Relaxed crystal structures

Rb2Na3IO6 (C2/m), relaxed in r2SCAN+rVV10:
{"group": "C2/m", "cell": {"a": 5.836, "b": 10.353, "c": 6.562, "beta": 116.52}, "sites": [["Rb", "4g", 0, 0.3216, 0], ["Na", "2a", 0, 0, 0], ["Na", "4h", 0, 0.166, 0.5], ["I", "2d", 0, 0.5, 0.5], ["O", "4i", 0.3071, 0, 0.6658], ["O", "8j", 0.222, 0.3696, 0.6966]]}

RbNaTiO3 (Cmcm), relaxed in r2SCAN+rVV10:
{"group": "Cmcm", "cell": {"a": 5.853, "b": 10.863, "c": 5.528}, "sites": [["Rb", "4c", 0, 0.732, 0.25], ["Na", "4c", 0, 0.4248, 0.25], ["Ti", "4c", 0, 0.052, 0.25], ["O", "4c", 0, 0.2133, 0.25], ["O", "8e", 0.2158, 0, 0]]}

RbNaAu2O4 (Cmmm), relaxed in r2SCAN+rVV10:
{"group": "Cmmm", "cell": {"a": 6.004, "b": 12.006, "c": 3.803}, "sites": [["Na", "2a", 0, 0, 0], ["Rb", "2c", 0.5, 0, 0.5], ["Au", "4i", 0, 0.2511, 0], ["O", "8p", 0.2475, 0.1392, 0]]}
